Relaxed structures from a DFT study of these cases:
- the In-Rh pair (In on Ag's site and Rh on Ag's site) in Ag (Fm-3m); 108-site supercell
- In on Ag's site in Ag (Fm-3m); 108-site supercell
- Rh on Ag's site in Ag (Fm-3m); 108-site supercell

They can include metastable forms, forms that only their symmetry keeps from distorting, and reference structures, such as a clean host or a free molecule. Many lattices were held, and may come from another functional. Learned potentials proposed many of the starting structures, and made any amorphous part.

A supercell with Rh in place of Ag (107 Ag and 1 Rh atoms), relaxed in r2SCAN:
108
Lattice="0 -12.3201 0 -12.3201 0 0 0 0 -12.3201" pbc="T T T"
Ag -8.217 -12.318 -12.318
Ag -4.103 -12.318 -12.318
Ag 0 -12.297 -12.297
Ag -10.29 -10.267 -12.297
Ag -2.03 -10.267 -12.297
Ag -8.217 -8.216 -12.318
Ag -4.103 -8.216 -12.318
Ag 0 -8.237 -12.297
Ag -10.269 -6.164 -12.318
Ag -2.051 -6.164 -12.318
Ag -10.269 -2.05 -12.318
Ag -2.051 -2.05 -12.318
Ag -10.29 -12.297 -10.267
Ag -2.03 -12.297 -10.267
Ag -8.209 -10.267 -10.267
Ag -4.111 -10.267 -10.267
Rh 0 -10.267 -10.267
Ag -10.29 -8.237 -10.267
Ag -6.16 -8.211 -10.267
Ag -2.03 -8.237 -10.267
Ag -8.221 -6.168 -10.267
Ag -4.099 -6.168 -10.267
Ag 0 -6.155 -10.267
Ag -10.265 -4.107 -10.267
Ag -6.16 -4.107 -10.267
Ag -2.055 -4.107 -10.267
Ag 0 -2.058 -10.267
Ag -8.221 -2.046 -10.267
Ag -4.099 -2.046 -10.267
Ag -6.16 -0.002 -10.267
Ag -8.217 -12.318 -8.216
Ag -4.103 -12.318 -8.216
Ag 0 -12.297 -8.237
Ag -10.29 -10.267 -8.237
Ag -6.16 -10.267 -8.211
Ag -2.03 -10.267 -8.237
Ag -8.217 -8.216 -8.216
Ag -4.103 -8.216 -8.216
Ag 0 -8.237 -8.237
Ag -10.269 -6.164 -8.216
Ag -6.16 -6.161 -8.214
Ag -2.051 -6.164 -8.216
Ag -8.214 -4.107 -8.214
Ag -4.106 -4.107 -8.214
Ag 0 -4.107 -8.211
Ag -6.16 -2.053 -8.214
Ag -10.269 -2.05 -8.216
Ag -2.051 -2.05 -8.216
Ag -10.269 -12.318 -6.164
Ag -2.051 -12.318 -6.164
Ag -8.221 -10.267 -6.168
Ag -4.099 -10.267 -6.168
Ag 0 -10.267 -6.155
Ag -10.269 -8.216 -6.164
Ag -6.16 -8.214 -6.161
Ag -2.051 -8.216 -6.164
Ag -8.214 -6.161 -6.161
Ag -4.106 -6.161 -6.161
Ag 0 -6.168 -6.168
Ag -10.267 -4.107 -6.161
Ag -6.16 -4.107 -6.16
Ag -2.053 -4.107 -6.161
Ag -8.214 -2.052 -6.161
Ag -4.106 -2.052 -6.161
Ag 0 -2.046 -6.168
Ag -6.16 0.001 -6.161
Ag -10.265 -10.267 -4.107
Ag -6.16 -10.267 -4.107
Ag -2.055 -10.267 -4.107
Ag -8.214 -8.214 -4.107
Ag -4.106 -8.214 -4.107
Ag 0 -8.211 -4.107
Ag -10.267 -6.161 -4.107
Ag -6.16 -6.16 -4.107
Ag -2.053 -6.161 -4.107
Ag -8.213 -4.107 -4.107
Ag -4.107 -4.107 -4.107
Ag 0 -4.107 -4.107
Ag -10.267 -2.053 -4.107
Ag -6.16 -2.054 -4.107
Ag -2.053 -2.053 -4.107
Ag -8.214 0.001 -4.107
Ag -4.106 0.001 -4.107
Ag 0 -0.002 -4.107
Ag 0 -10.267 -2.058
Ag -6.16 -8.214 -2.053
Ag -8.214 -6.161 -2.052
Ag -4.106 -6.161 -2.052
Ag -10.267 -4.107 -2.053
Ag -6.16 -4.107 -2.054
Ag -2.053 -4.107 -2.053
Ag -8.214 -2.052 -2.052
Ag -4.106 -2.052 -2.052
Ag -6.16 0.001 -2.053
Ag -10.269 -12.318 -2.05
Ag -2.051 -12.318 -2.05
Ag -8.221 -10.267 -2.046
Ag -4.099 -10.267 -2.046
Ag -10.269 -8.216 -2.05
Ag -2.051 -8.216 -2.05
Ag 0 -6.168 -2.046
Ag 0 -2.046 -2.046
Ag -6.16 -10.267 -0.002
Ag -6.16 -6.161 0.001
Ag -8.214 -4.107 0.001
Ag -4.106 -4.107 0.001
Ag 0 -4.107 -0.002
Ag -6.16 -2.053 0.001

A supercell with In in place of Ag and Rh in place of Ag (106 Ag, 1 In and 1 Rh atoms), relaxed in r2SCAN:
108
Lattice="0 -12.3201 0 -12.3201 0 0 0 0 -12.3201" pbc="T T T"
Ag -8.213 -4.102 -12.318
Ag -6.165 -2.054 -12.318
Ag -10.264 -2.028 -12.293
Ag -8.239 -0.003 -12.293
Rh -10.298 -12.289 -10.267
In -12.238 -10.349 -10.267
Ag -8.237 -10.29 -10.267
Ag -4.116 -10.269 -10.267
Ag -10.246 -8.192 -10.267
Ag -6.167 -8.219 -10.267
Ag -2.038 -8.229 -10.267
Ag -12.318 -6.151 -10.267
Ag -8.205 -6.155 -10.267
Ag -4.1 -6.167 -10.267
Ag -10.261 -4.109 -10.267
Ag -6.163 -4.104 -10.267
Ag -2.048 -4.1 -10.267
Ag -4.112 -2.062 -10.267
Ag -12.297 -2.03 -10.267
Ag -8.236 -2.03 -10.267
Ag -6.158 -0.006 -10.267
Ag -2.075 -0.021 -10.267
Ag -10.239 -10.276 -8.188
Ag -6.165 -10.271 -8.214
Ag -2.059 -10.274 -8.21
Ag -12.313 -8.208 -8.21
Ag -8.207 -8.21 -8.211
Ag -4.106 -8.215 -8.214
Ag -10.263 -6.157 -8.21
Ag -6.157 -6.158 -8.212
Ag -2.052 -6.161 -8.214
Ag -12.316 -4.102 -8.214
Ag -8.213 -4.102 -8.215
Ag -4.109 -4.11 -8.212
Ag -6.165 -2.054 -8.215
Ag -2.056 -2.06 -8.211
Ag -10.264 -2.028 -8.24
Ag -12.311 -0.028 -8.188
Ag -8.239 -0.003 -8.24
Ag -4.11 -0.004 -8.21
Ag -6.17 -12.318 -6.168
Ag -8.206 -10.267 -6.153
Ag -4.109 -10.266 -6.162
Ag 0.001 -10.268 -6.153
Ag -10.264 -8.213 -6.161
Ag -6.158 -8.212 -6.159
Ag -2.052 -8.215 -6.163
Ag -8.213 -6.154 -6.159
Ag -4.106 -6.161 -6.156
Ag -0.001 -6.158 -6.162
Ag -10.269 -4.097 -6.168
Ag -6.162 -4.105 -6.158
Ag -2.055 -4.108 -6.159
Ag -8.217 -2.05 -6.164
Ag -4.113 -2.054 -6.159
Ag 0 -2.061 -6.153
Ag -2.054 -0.003 -6.161
Ag -10.263 -0.003 -6.15
Ag -8.211 -12.319 -4.107
Ag -4.113 -12.318 -4.107
Ag -10.262 -10.264 -4.107
Ag -6.158 -10.263 -4.107
Ag -2.056 -10.268 -4.107
Ag -8.211 -8.207 -4.107
Ag -4.105 -8.215 -4.107
Ag 0.001 -8.211 -4.107
Ag -10.269 -6.154 -4.107
Ag -6.16 -6.158 -4.107
Ag -2.052 -6.162 -4.107
Ag -8.217 -4.101 -4.107
Ag -4.109 -4.107 -4.107
Ag -0.003 -4.109 -4.107
Ag -10.268 -2.056 -4.107
Ag -2.059 -2.056 -4.107
Ag -6.165 -2.05 -4.107
Ag -0.003 -0.004 -4.107
Ag -8.206 -10.267 -2.06
Ag -4.109 -10.266 -2.051
Ag 0.001 -10.268 -2.06
Ag -10.264 -8.213 -2.053
Ag -6.158 -8.212 -2.054
Ag -2.052 -8.215 -2.051
Ag -8.213 -6.154 -2.055
Ag -4.106 -6.161 -2.057
Ag -0.001 -6.158 -2.051
Ag -6.162 -4.105 -2.055
Ag -2.055 -4.108 -2.054
Ag -4.113 -2.054 -2.055
Ag 0 -2.061 -2.06
Ag -10.263 -0.003 -2.064
Ag -2.054 -0.003 -2.053
Ag -6.17 -12.318 -2.046
Ag -10.269 -4.097 -2.046
Ag -8.217 -2.05 -2.05
Ag -10.239 -10.276 -0.025
Ag -6.165 -10.271 0.001
Ag -2.059 -10.274 -0.004
Ag -12.313 -8.208 -0.004
Ag -8.207 -8.21 -0.002
Ag -4.106 -8.215 0.001
Ag -10.263 -6.157 -0.003
Ag -6.157 -6.158 -0.001
Ag -2.052 -6.161 0.001
Ag -12.316 -4.102 0.001
Ag -4.109 -4.11 -0.001
Ag -2.056 -2.06 -0.002
Ag -12.311 -0.028 -0.025
Ag -4.11 -0.004 -0.003

A supercell with In in place of Ag and Rh in place of Ag (106 Ag, 1 In and 1 Rh atoms), relaxed in r2SCAN:
108
Lattice="0 -12.3201 0 -12.3201 0 0 0 0 -12.3201" pbc="T T T"
Ag -4.112 -12.302 -12.302
Ag -6.135 -10.267 -12.304
Ag -2.093 -10.267 -12.313
Ag -4.112 -8.232 -12.302
Ag -6.135 -12.304 -10.267
Ag -2.093 -12.313 -10.267
In -12.313 -10.267 -10.267
Ag -8.203 -10.267 -10.267
Rh -4.118 -10.267 -10.267
Ag -10.241 -8.194 -10.267
Ag -6.135 -8.23 -10.267
Ag -2.093 -8.22 -10.267
Ag -8.199 -6.161 -10.267
Ag -4.11 -6.151 -10.267
Ag -0.007 -6.161 -10.267
Ag -10.262 -4.107 -10.267
Ag -6.161 -4.107 -10.267
Ag -2.057 -4.107 -10.267
Ag -8.199 -2.052 -10.267
Ag -4.11 -2.062 -10.267
Ag -0.007 -2.053 -10.267
Ag -10.241 -0.019 -10.267
Ag -4.112 -12.302 -8.232
Ag -10.241 -10.267 -8.194
Ag -6.135 -10.267 -8.23
Ag -2.093 -10.267 -8.22
Ag -8.202 -8.212 -8.212
Ag -4.112 -8.232 -8.232
Ag 0.001 -8.2 -8.2
Ag -10.263 -6.157 -8.211
Ag -6.158 -6.159 -8.213
Ag -2.058 -6.16 -8.214
Ag -8.211 -4.107 -8.212
Ag -4.11 -4.107 -8.21
Ag -0.002 -4.107 -8.21
Ag -10.263 -2.056 -8.211
Ag -6.158 -2.054 -8.213
Ag -2.058 -2.053 -8.214
Ag -8.202 -0.002 -8.212
Ag 0.001 -0.013 -8.2
Ag -8.199 -10.267 -6.161
Ag -4.11 -10.267 -6.151
Ag -0.007 -10.267 -6.161
Ag -10.263 -8.211 -6.157
Ag -6.158 -8.213 -6.159
Ag -2.058 -8.214 -6.16
Ag -8.214 -6.158 -6.158
Ag -4.109 -6.166 -6.166
Ag -0.004 -6.159 -6.159
Ag -10.272 -4.107 -6.157
Ag -6.162 -4.107 -6.158
Ag -2.057 -4.107 -6.16
Ag -8.214 -2.055 -6.158
Ag -0.004 -2.055 -6.159
Ag -4.109 -2.047 -6.166
Ag -10.263 -0.002 -6.157
Ag -6.158 0 -6.159
Ag -2.058 0.001 -6.16
Ag -10.262 -10.267 -4.107
Ag -6.161 -10.267 -4.107
Ag -2.057 -10.267 -4.107
Ag -8.211 -8.212 -4.107
Ag -4.11 -8.21 -4.107
Ag -0.002 -8.21 -4.107
Ag -10.272 -6.157 -4.107
Ag -6.162 -6.158 -4.107
Ag -2.057 -6.16 -4.107
Ag -8.219 -4.107 -4.107
Ag -4.11 -4.107 -4.107
Ag -0.007 -4.107 -4.107
Ag -10.272 -2.056 -4.107
Ag -6.162 -2.055 -4.107
Ag -2.057 -2.053 -4.107
Ag -8.211 -0.001 -4.107
Ag -4.11 -0.003 -4.107
Ag -0.002 -0.004 -4.107
Ag -8.199 -10.267 -2.052
Ag -4.11 -10.267 -2.062
Ag -0.007 -10.267 -2.053
Ag -10.263 -8.211 -2.056
Ag -6.158 -8.213 -2.054
Ag -2.058 -8.214 -2.053
Ag -8.214 -6.158 -2.055
Ag -0.004 -6.159 -2.055
Ag -10.272 -4.107 -2.056
Ag -6.162 -4.107 -2.055
Ag -2.057 -4.107 -2.053
Ag -8.214 -2.055 -2.055
Ag -0.004 -2.055 -2.055
Ag -10.263 -0.002 -2.056
Ag -6.158 0 -2.054
Ag -2.058 0.001 -2.053
Ag -4.109 -6.166 -2.047
Ag -4.109 -2.047 -2.047
Ag -10.241 -10.267 -0.019
Ag -8.202 -8.212 -0.002
Ag 0.001 -8.2 -0.013
Ag -10.263 -6.157 -0.002
Ag -6.158 -6.159 0
Ag -2.058 -6.16 0.001
Ag -8.211 -4.107 -0.001
Ag -4.11 -4.107 -0.003
Ag -0.002 -4.107 -0.004
Ag -10.263 -2.056 -0.002
Ag -6.158 -2.054 0
Ag -2.058 -2.053 0.001
Ag -8.202 -0.002 -0.002
Ag 0.001 -0.013 -0.013

A supercell with In in place of Ag and Rh in place of Ag (106 Ag, 1 In and 1 Rh atoms), relaxed in r2SCAN:
108
Lattice="0 -12.3201 0 -12.3201 0 0 0 0 -12.3201" pbc="T T T"
Ag -8.211 -10.269 -10.274
Ag -4.117 -10.267 -10.267
In 0 -10.267 -10.27
Ag -10.254 -8.205 -10.277
Ag -6.164 -8.21 -10.267
Ag -2.069 -8.198 -10.265
Ag -8.214 -6.156 -10.268
Ag -4.109 -6.157 -10.265
Ag 0.001 -6.149 -10.267
Ag -10.262 -4.096 -10.277
Ag -6.161 -4.106 -10.268
Ag -2.057 -4.103 -10.267
Ag -12.317 -2.056 -10.274
Ag -8.213 -2.054 -10.274
Ag -4.111 -2.053 -10.268
Ag -10.252 -0.014 -10.266
Ag -6.171 -0.004 -10.277
Ag -2.061 -0.013 -10.277
Ag -10.252 -10.267 -8.196
Ag -6.165 -10.269 -8.208
Ag -2.068 -10.267 -8.188
Ag -8.216 -8.213 -8.21
Ag -4.111 -8.213 -8.209
Ag 0.001 -8.198 -8.188
Ag -10.266 -6.156 -8.211
Ag -6.161 -6.159 -8.213
Ag -2.054 -6.156 -8.209
Ag -12.318 -4.101 -8.208
Ag -8.212 -4.105 -8.214
Ag -4.107 -4.106 -8.213
Ag -10.263 -2.056 -8.212
Ag -6.161 -2.054 -8.214
Ag -2.054 -2.051 -8.21
Ag -8.211 -0.003 -8.212
Ag -4.111 -0.001 -8.211
Ag 0 -0.015 -8.196
Ag -8.215 -10.272 -6.152
Ag -4.113 -10.269 -6.152
Ag -6.163 -8.216 -6.157
Ag -2.055 -8.211 -6.151
Ag -12.317 -6.153 -6.152
Ag -8.212 -6.158 -6.157
Ag -4.108 -6.159 -6.159
Ag -6.16 -4.107 -6.16
Ag -2.05 -4.103 -6.157
Ag -12.315 -2.052 -6.152
Ag -8.212 -2.054 -6.155
Ag -4.109 -2.055 -6.157
Ag -10.262 -0.005 -6.159
Ag -12.315 -10.272 -6.142
Ag -10.263 -8.22 -6.145
Ag -10.264 -4.097 -6.15
Ag -6.17 -0.002 -6.15
Ag -2.047 -0.004 -6.145
Ag -10.26 -10.293 -4.081
Ag -6.166 -10.272 -4.103
Ag -2.056 -10.271 -4.104
Ag -12.316 -8.211 -4.104
Ag -8.213 -8.217 -4.104
Ag -4.112 -8.214 -4.106
Ag -10.263 -6.156 -4.108
Ag -6.16 -6.16 -4.108
Ag -2.052 -6.155 -4.106
Ag -12.315 -4.101 -4.103
Ag -8.211 -4.104 -4.104
Ag -4.107 -4.107 -4.108
Ag -6.162 -2.055 -4.104
Ag -2.049 -2.054 -4.104
Ag -10.261 -2.036 -4.083
Ag -12.294 -0.007 -4.081
Ag -8.23 -0.005 -4.083
Ag -4.111 -0.003 -4.108
Ag -12.298 -10.289 -2.066
Ag -8.232 -10.291 -2.057
Ag -4.112 -10.266 -2.058
Ag -10.263 -8.205 -2.058
Ag -6.169 -8.222 -2.055
Ag -2.049 -8.218 -2.059
Ag -8.208 -6.159 -2.055
Ag -4.108 -6.159 -2.055
Ag -0.001 -6.155 -2.058
Ag -10.264 -4.111 -2.056
Ag -6.165 -4.101 -2.054
Ag -2.045 -4.098 -2.055
Ag -4.108 -2.059 -2.055
Ag -12.296 -2.035 -2.057
Ag -8.23 -2.036 -2.054
Rh -10.255 -0.011 -2.065
Ag -6.155 -0.003 -2.056
Ag -2.061 -0.003 -2.058
Ag -10.257 -10.291 -0.045
Ag -6.166 -10.269 -0.009
Ag -2.067 -10.268 -0.023
Ag -12.319 -8.199 -0.023
Ag -8.215 -8.214 -0.007
Ag -4.111 -8.213 -0.003
Ag -10.265 -6.155 -0.003
Ag -6.161 -6.159 0.001
Ag -2.054 -6.156 -0.003
Ag -12.317 -4.101 -0.009
Ag -8.212 -4.104 -0.004
Ag -4.108 -4.106 0.001
Ag -6.162 -2.054 -0.004
Ag -2.053 -2.051 -0.007
Ag -10.264 -2.033 -0.029
Ag -12.296 -0.01 -0.045
Ag -8.234 -0.003 -0.029
Ag -4.111 -0.001 -0.003
